Orthorhombic Ca2PdO4 from first principles

Ca2PdO4 was derived from Mg2PdO4 (Cmmm; itself a constructed crystal) by replacing Mg by Ca.

We optimised the atoms and lattice with plane-wave HSE06 in VASP, keeping the symmetry. We then ran the hybrid HSE12s (VASP) on the result. For comparison we relaxed it with r2SCAN (VASP) and the machine-learned potential MACE-MPA-0.

Computing times, on virtual CPUs of a shared Intel Xeon server
Method | k-points | One run
HSE06 (VASP) | 3×3×5 | not given
r2SCAN (VASP) | 5×5×9 | not given
HSE12s (VASP) | 3×3×5 | not given
HSE06+BSE (VASP) | 5×5×9 | not given
MACE-MPA-0 | n/a | under 1 s on 1 CPU
PBEsol+DMFT (w2dynamics) | 12×6×6 | 7.1 min on 8 CPUs
One run is the wall time to compute the 7-atom cell from scratch, at fixed geometry with those k-points, plus any analysis of its bands, orbitals and charges, which differs between methods. Semilocal runs correct the energies, forces and stresses of HSE06 (VASP) for a coarse k-mesh, and a single run's time leaves them out. The time of a method with +BSE in its name includes its semilocal bands and screening, but not the run whose gap it borrows. DMFT's k-points and times are for primitive cells, which can have fewer atoms, and one run covers its bands and all the iterations of its loop.

HSE12s is a refit of the screened hybrid HSE06, with more exact exchange of half the range. The HSE06 k-mesh is coarse, which can put its gap about 0.05 eV off.

The crystal is orthorhombic, Cmmm (No. 65), with a = 6.816 Å, b = 9.199 Å, c = 3.187 Å. Its sites are O 4g (0.314, 0, 0), 4j (0, 0.279, 1/2); Ca 4e (1/4, 1/4, 0); Pd 2c (0, 1/2, 1/2). Ca has 6 O at 2.34 to 2.35 Å; Pd has 6 O at 2.03 to 2.04 Å.

Property | Method and value
Band gap (eV) | HSE06 gives 2.87, r2SCAN gives 1.35, HSE12s gives 3.26
Formation energy (eV/atom) | HSE06 gives −1.984, r2SCAN gives −2.170, MACE-MPA-0 gives −2.098
Volume per atom (Å³) | HSE06 gives 14.27, r2SCAN gives 14.38, MACE-MPA-0 gives 14.38
Bulk modulus (GPa) | MACE-MPA-0 gives 94
Harmonic-mean electron mass (m_e) | r2SCAN gives 1.407
Shear modulus (GPa) | MACE-MPA-0 gives 49
Debye temperature from elasticity (K) | MACE-MPA-0 gives 467
Highest TO phonon at Γ (cm⁻¹) | MACE-MPA-0 gives 485

In HSE06 the gap is indirect. Dynamical mean-field theory (PBEsol+DMFT in w2dynamics; U = 5.2 eV and J = 0.7 eV on Pd d; a static U of 8 eV on O p) describes the paramagnet at 600 K. Such results depend on U and J, and a gap is typically 0.6 eV off. The paramagnet is an insulator, whose states are 50% Pd d just below the gap and 54% just above. It has a gap of about 2.0 eV and no large unscreened d moment. Excitons were added by the Bethe-Salpeter equation (HSE06+BSE, in VASP), on r2SCAN bands moved rigidly to the gap of HSE06. In tests, such excitons' binding energies lay 10 to 90% above those of published calculations. The ions are held still. In a polar crystal their screening weakens the real binding, at times severalfold if it is well under 1 eV. In HSE06+BSE, the lowest direct exciton's binding energy is 1.65 eV. The binding energy counts from the smallest direct gap, and that exciton is dark or weak.

At 0 K, PBEsol in the program Quantum ESPRESSO finds no imaginary vibration at the zone centre.